Relaxed structures: P63/mmc C(0001) on Fm-3m VN(100)

5 cells of C(0001) on 3 of VN(100), with [1-100] along [001]; the film is strained by +0.1% and −3.6% in the plane and −0.1% along its normal. The learned potential PET-MAD placed the film on the substrate, for up to three pairs of terminations. DFT then relaxed up to 6 Å on each side of the interface, with the rest of the substrate held and the rest of the film rigid, and the same atoms of each slab alone.

The interface (C40N18V18), relaxed in r2SCAN+rVV10:
76
Lattice="2.8987 2.8987 0 -5.7975 2.8987 0 0 0 38.4" pbc="T T F"
N -5.793 2.902 7.213
N -2.894 2.902 7.213
N 0.005 2.902 7.213
V -1.449 1.45 7.462
V 1.45 1.45 7.462
V -1.449 4.349 7.462
V -2.897 2.895 9.263
V 0.002 2.895 9.263
V -2.897 5.794 9.263
N -1.445 1.447 9.374
N -4.344 4.346 9.374
N -1.445 4.346 9.374
N 0 0 11.409
V -1.449 1.449 11.409
V 1.449 1.449 11.409
N -2.899 2.899 11.409
N 0 2.899 11.409
V -1.449 4.348 11.409
N 1.452 1.494 13.442
V -3.017 2.819 13.37
V -5.694 2.9 13.395
V -0.04 2.988 13.367
N -1.436 1.448 13.464
N -1.527 4.282 13.474
V 1.348 1.423 15.503
N -2.929 2.877 15.485
N 0.062 2.955 15.456
N -2.925 5.741 15.492
V -1.364 1.517 15.569
V -1.444 4.272 15.569
V -0.047 0.073 17.388
V -2.842 2.833 17.395
V -0.08 2.856 17.374
N -4.357 4.323 17.595
N -1.488 4.348 17.638
N -1.487 1.405 17.682
C -0.263 0.958 20.807
C -2.978 1.725 20.806
C -0.657 2.304 20.799
C -2.004 2.696 20.806
C 1.663 2.884 20.808
C 0.315 3.276 20.798
C -4.714 3.464 20.819
C -2.396 4.043 20.819
C -3.742 4.437 20.821
C -1.425 5.016 20.821
C -0.104 1.105 24.16
C -1.45 1.499 24.159
C 0.869 2.078 24.159
C -4.161 2.267 24.16
C -1.841 2.847 24.16
C -3.188 3.238 24.16
C 0.478 3.425 24.159
C -0.869 3.819 24.16
C -3.582 4.585 24.16
C -2.609 5.556 24.16
C -1.315 1.621 27.513
C -2.662 2.014 27.512
C 1.004 2.2 27.513
C -0.343 2.593 27.512
C -5.374 2.78 27.513
C 1.976 3.173 27.512
C -3.055 3.36 27.513
C -4.401 3.753 27.512
C -0.736 3.939 27.513
C -2.082 4.333 27.512
C 0.066 1.265 31.067
C -2.646 2.031 31.068
C -3.992 2.424 31.067
C -0.327 2.611 31.068
C -1.673 3.004 31.067
C 1.992 3.19 31.068
C 0.646 3.584 31.067
C -4.385 3.77 31.068
C -2.066 4.35 31.068
C -3.412 4.743 31.067

The strained slab of P63/mmc C(0001) alone (C40), relaxed in r2SCAN+rVV10:
40
Lattice="2.8987 2.8987 0 -5.7975 2.8987 0 0 0 24" pbc="T T F"
C -0.192 1.055 6.825
C -2.904 1.822 6.824
C -4.25 2.214 6.825
C -0.585 2.402 6.825
C -1.932 2.795 6.824
C 1.734 2.981 6.824
C 0.387 3.375 6.824
C -4.643 3.561 6.824
C -2.324 4.141 6.824
C -3.671 4.534 6.825
C -0.126 1.101 10.274
C -1.473 1.493 10.274
C 0.846 2.073 10.274
C -4.184 2.26 10.274
C -1.865 2.84 10.274
C -3.212 3.232 10.274
C 0.454 3.42 10.274
C -0.893 3.812 10.274
C -3.605 4.579 10.274
C -2.633 5.551 10.274
C -1.417 1.528 13.724
C -2.764 1.921 13.723
C 0.902 2.108 13.724
C -0.445 2.501 13.723
C 1.874 3.081 13.723
C -3.157 3.268 13.724
C -4.503 3.661 13.723
C -0.838 3.847 13.724
C -2.184 4.24 13.723
C -2.577 5.587 13.724
C -0.035 1.173 17.278
C -2.748 1.939 17.279
C -4.093 2.332 17.278
C -0.428 2.518 17.279
C -1.774 2.912 17.278
C 1.891 3.098 17.279
C 0.545 3.492 17.278
C -4.487 3.678 17.279
C -2.168 4.258 17.279
C -3.514 4.651 17.278
